Relaxed structures from a DFT study of the reaction GeH4(g) + Cl* → H* + GeH3Cl(g) (exchange with a surface group; the two bonds swap partners) at a surface Si atom on Cl-covered Si0.5Ge0.5(001)-2×1, strained to the lattice of Si (−2.0%)

They can include metastable forms and reference structures, such as a clean host or a free molecule. Learned potentials proposed many of the starting structures, and made any amorphous part.

A slab (Cl16Ge56H36Si57), relaxed in r2SCAN+rVV10 with the first 64 atoms held:
165
Lattice="15.3748 0 0 0 15.3748 0 0 0 27.5" pbc="T T F"
H 1.922 0.803 6.033
H 5.766 0.766 6
H 9.609 0.803 6.033
H 13.453 0.766 6
H 1.922 3.04 6.033
H 9.609 3.04 6.033
H 5.766 3.078 6
H 13.453 3.078 6
H 1.922 4.647 6.033
H 5.766 4.647 6.033
H 9.609 4.61 6
H 13.453 4.61 6
H 1.922 6.884 6.033
H 5.766 6.884 6.033
H 9.609 6.921 6
H 13.453 6.921 6
H 1.922 8.453 6
H 5.766 8.453 6
H 9.609 8.453 6
H 13.453 8.491 6.033
H 13.453 10.728 6.033
H 1.922 10.765 6
H 5.766 10.765 6
H 9.609 10.765 6
H 1.922 12.335 6.033
H 5.766 12.335 6.033
H 9.609 12.297 6
H 13.453 12.335 6.033
H 1.922 14.571 6.033
H 5.766 14.571 6.033
H 9.609 14.609 6
H 13.453 14.571 6.033
Si 1.922 1.922 7.018
Ge 5.766 1.922 7.018
Si 9.609 1.922 7.018
Ge 13.453 1.922 7.018
Si 1.922 5.766 7.018
Si 5.766 5.766 7.018
Ge 9.609 5.766 7.018
Ge 13.453 5.766 7.018
Ge 1.922 9.609 7.018
Ge 5.766 9.609 7.018
Ge 9.609 9.609 7.018
Si 13.453 9.609 7.018
Si 1.922 13.453 7.018
Si 5.766 13.453 7.018
Ge 9.609 13.453 7.018
Si 13.453 13.453 7.018
Si 0 1.922 8.424
Ge 3.844 1.922 8.424
Si 7.687 1.922 8.424
Ge 11.531 1.922 8.424
Ge 0 5.766 8.424
Si 3.844 5.766 8.424
Ge 7.687 5.766 8.424
Ge 11.531 5.766 8.424
Ge 0 9.609 8.424
Si 3.844 9.609 8.424
Si 7.687 9.609 8.424
Si 11.531 9.609 8.424
Ge 0 13.453 8.424
Ge 3.844 13.453 8.424
Si 7.687 13.453 8.424
Si 11.531 13.453 8.424
Si 7.69 0.002 9.783
Si 15.344 0.029 9.813
Ge 7.661 3.818 9.832
Si 11.577 3.842 9.828
Ge 15.319 3.814 9.842
Si 3.862 3.869 9.786
Ge 3.84 7.691 9.814
Ge 7.688 7.715 9.842
Ge 11.548 7.719 9.844
Si 15.371 7.689 9.818
Ge 3.849 11.499 9.839
Si 7.695 11.528 9.782
Si 11.536 11.53 9.78
Si 15.362 11.528 9.824
Ge 3.837 0 9.869
Ge 11.559 15.344 9.86
Si 1.891 7.716 11.148
Si 9.614 11.533 11.117
Si 1.867 0.023 11.166
Ge 1.95 3.822 11.16
Ge 9.642 3.814 11.175
Si 9.617 7.726 11.192
Si 1.89 11.505 11.156
Si 9.577 15.363 11.16
Si 13.491 0.003 11.284
Ge 5.721 3.849 11.292
Si 13.421 3.817 11.292
Ge 5.758 7.702 11.314
Ge 13.498 7.707 11.298
Ge 5.812 11.517 11.281
Ge 13.443 11.536 11.261
Ge 5.808 15.371 11.285
Si 1.926 1.901 12.533
Si 9.602 1.877 12.523
Ge 1.912 5.8 12.525
Ge 9.624 5.793 12.544
Si 1.907 9.607 12.502
Si 9.608 9.642 12.498
Ge 1.901 13.448 12.507
Si 9.59 13.439 12.472
Si 13.445 1.91 12.674
Ge 13.485 5.737 12.745
Si 13.488 9.625 12.723
Si 13.485 13.474 12.682
Ge 5.731 1.92 12.768
Ge 5.764 5.772 12.777
Ge 5.773 9.615 12.805
Ge 5.79 13.442 12.77
Si 3.716 1.908 14.039
Ge 11.468 1.94 14.013
Ge 0.046 1.966 14.012
Si 0.088 9.606 13.993
Si 3.705 9.588 14.018
Si 7.828 9.624 14.036
Ge 11.476 9.571 14.004
Si 0.041 13.406 14.013
Si 3.751 13.44 14.023
Si 7.824 13.428 14.023
Ge 11.471 13.46 13.958
Ge 7.78 1.884 14.069
Si 0.097 5.78 14.06
Ge 3.75 5.818 14.111
Ge 7.779 5.811 14.12
Ge 11.48 5.777 14.113
Si 0.621 11.51 15.25
Ge 3.084 3.823 15.31
Si 10.895 3.834 15.326
Si 0.64 3.878 15.304
Si 0.668 7.712 15.257
Si 3.079 7.745 15.313
Si 10.831 7.705 15.323
Si 8.427 7.756 15.319
Ge 3.072 11.524 15.253
Si 8.373 11.532 15.271
Ge 10.818 11.529 15.266
Ge 0.639 15.341 15.277
Si 8.366 15.313 15.3
Ge 3.138 15.351 15.293
Ge 10.807 15.368 15.291
Ge 8.455 3.833 15.355
Cl 11.627 3.776 17.236
Cl 15.294 3.856 17.22
Cl 15.283 7.733 17.168
Cl 3.765 7.785 17.245
Cl 7.697 7.793 17.237
Cl 7.623 11.544 17.178
Cl 15.276 11.499 17.165
Cl 7.637 15.29 17.21
Cl 3.837 3.792 17.331
Cl 11.534 7.764 17.25
Cl 3.814 11.523 17.282
Cl 11.576 11.569 17.285
Cl 11.557 15.334 17.31
Cl 3.883 15.351 17.312
Cl 15.267 15.355 17.296
Cl 7.727 3.806 17.386
H 9.396 9.805 19.282
H 11.769 9.621 19.987
Ge 10.324 9.484 20.441
H 10.077 8.058 20.909
H 10.063 10.448 21.588

A slab (Cl15Ge55H33Si57), relaxed in r2SCAN+rVV10 with the first 64 atoms held:
160
Lattice="15.3748 0 0 0 15.3748 0 0 0 27.5" pbc="T T F"
H 1.922 0.803 6.033
H 5.766 0.766 6
H 9.609 0.803 6.033
H 13.453 0.766 6
H 1.922 3.04 6.033
H 9.609 3.04 6.033
H 5.766 3.078 6
H 13.453 3.078 6
H 1.922 4.647 6.033
H 5.766 4.647 6.033
H 9.609 4.61 6
H 13.453 4.61 6
H 1.922 6.884 6.033
H 5.766 6.884 6.033
H 9.609 6.921 6
H 13.453 6.921 6
H 1.922 8.453 6
H 5.766 8.453 6
H 9.609 8.453 6
H 13.453 8.491 6.033
H 13.453 10.728 6.033
H 1.922 10.765 6
H 5.766 10.765 6
H 9.609 10.765 6
H 1.922 12.335 6.033
H 5.766 12.335 6.033
H 9.609 12.297 6
H 13.453 12.335 6.033
H 1.922 14.571 6.033
H 5.766 14.571 6.033
H 9.609 14.609 6
H 13.453 14.571 6.033
Si 1.922 1.922 7.018
Ge 5.766 1.922 7.018
Si 9.609 1.922 7.018
Ge 13.453 1.922 7.018
Si 1.922 5.766 7.018
Si 5.766 5.766 7.018
Ge 9.609 5.766 7.018
Ge 13.453 5.766 7.018
Ge 1.922 9.609 7.018
Ge 5.766 9.609 7.018
Ge 9.609 9.609 7.018
Si 13.453 9.609 7.018
Si 1.922 13.453 7.018
Si 5.766 13.453 7.018
Ge 9.609 13.453 7.018
Si 13.453 13.453 7.018
Si 0 1.922 8.424
Ge 3.844 1.922 8.424
Si 7.687 1.922 8.424
Ge 11.531 1.922 8.424
Ge 0 5.766 8.424
Si 3.844 5.766 8.424
Ge 7.687 5.766 8.424
Ge 11.531 5.766 8.424
Ge 0 9.609 8.424
Si 3.844 9.609 8.424
Si 7.687 9.609 8.424
Si 11.531 9.609 8.424
Ge 0 13.453 8.424
Ge 3.844 13.453 8.424
Si 7.687 13.453 8.424
Si 11.531 13.453 8.424
Si 7.69 0.002 9.783
Si 15.344 0.029 9.812
Ge 7.662 3.817 9.832
Si 11.577 3.842 9.828
Ge 15.318 3.815 9.842
Si 3.864 3.869 9.787
Ge 3.84 7.691 9.814
Ge 7.689 7.715 9.841
Ge 11.55 7.719 9.843
Si 15.371 7.689 9.818
Ge 3.85 11.499 9.839
Si 7.696 11.528 9.781
Si 11.537 11.531 9.78
Si 15.362 11.528 9.823
Ge 3.837 0 9.87
Ge 11.556 15.344 9.861
Si 1.891 7.715 11.147
Si 9.614 11.535 11.115
Si 1.866 0.022 11.165
Ge 1.95 3.822 11.16
Ge 9.642 3.812 11.176
Si 9.619 7.723 11.189
Si 1.889 11.505 11.154
Si 9.574 15.361 11.165
Si 13.49 0.003 11.284
Ge 5.724 3.85 11.295
Si 13.419 3.819 11.294
Ge 5.758 7.701 11.313
Ge 13.499 7.707 11.297
Ge 5.814 11.517 11.281
Ge 13.443 11.535 11.262
Ge 5.809 15.371 11.286
Si 1.926 1.901 12.532
Si 9.597 1.878 12.526
Ge 1.911 5.799 12.525
Ge 9.622 5.791 12.543
Si 1.906 9.607 12.5
Si 9.61 9.642 12.488
Ge 1.9 13.447 12.505
Si 9.587 13.436 12.478
Si 13.444 1.911 12.672
Ge 13.482 5.74 12.748
Si 13.488 9.624 12.724
Si 13.484 13.474 12.682
Ge 5.732 1.92 12.77
Ge 5.771 5.774 12.779
Ge 5.778 9.614 12.803
Ge 5.79 13.441 12.77
Si 3.715 1.908 14.037
Ge 11.467 1.941 14.011
Ge 0.044 1.966 14.01
Si 0.088 9.605 13.994
Si 3.707 9.59 14.011
Si 7.838 9.612 14.026
Ge 11.472 9.569 14
Si 0.041 13.406 14.012
Si 3.75 13.44 14.021
Si 7.82 13.424 14.033
Ge 11.471 13.46 13.96
Ge 7.777 1.883 14.078
Si 0.097 5.782 14.061
Ge 3.752 5.817 14.107
Ge 7.786 5.823 14.124
Ge 11.475 5.783 14.115
Si 0.624 11.511 15.248
Ge 3.075 11.523 15.249
Ge 3.083 3.824 15.308
Si 10.897 3.835 15.323
Si 0.64 3.877 15.303
Si 0.673 7.713 15.259
Si 3.085 7.747 15.306
Si 10.816 7.71 15.328
Si 8.42 7.765 15.341
Si 8.373 11.516 15.265
Ge 10.819 11.526 15.264
Ge 0.638 15.342 15.276
Si 8.368 15.31 15.305
Ge 3.137 15.351 15.291
Ge 10.809 15.369 15.291
Ge 8.456 3.84 15.35
H 7.881 7.819 16.725
Cl 11.631 3.77 17.233
Cl 15.295 3.854 17.219
Cl 15.305 7.734 17.176
Cl 3.785 7.79 17.235
Cl 11.559 7.77 17.243
Cl 7.636 11.457 17.179
Cl 15.28 11.5 17.164
Cl 7.645 15.278 17.218
Cl 3.839 3.788 17.329
Cl 3.824 11.512 17.275
Cl 11.565 11.56 17.288
Cl 3.884 15.35 17.31
Cl 11.562 15.337 17.309
Cl 15.27 15.356 17.297
Cl 7.737 3.858 17.388
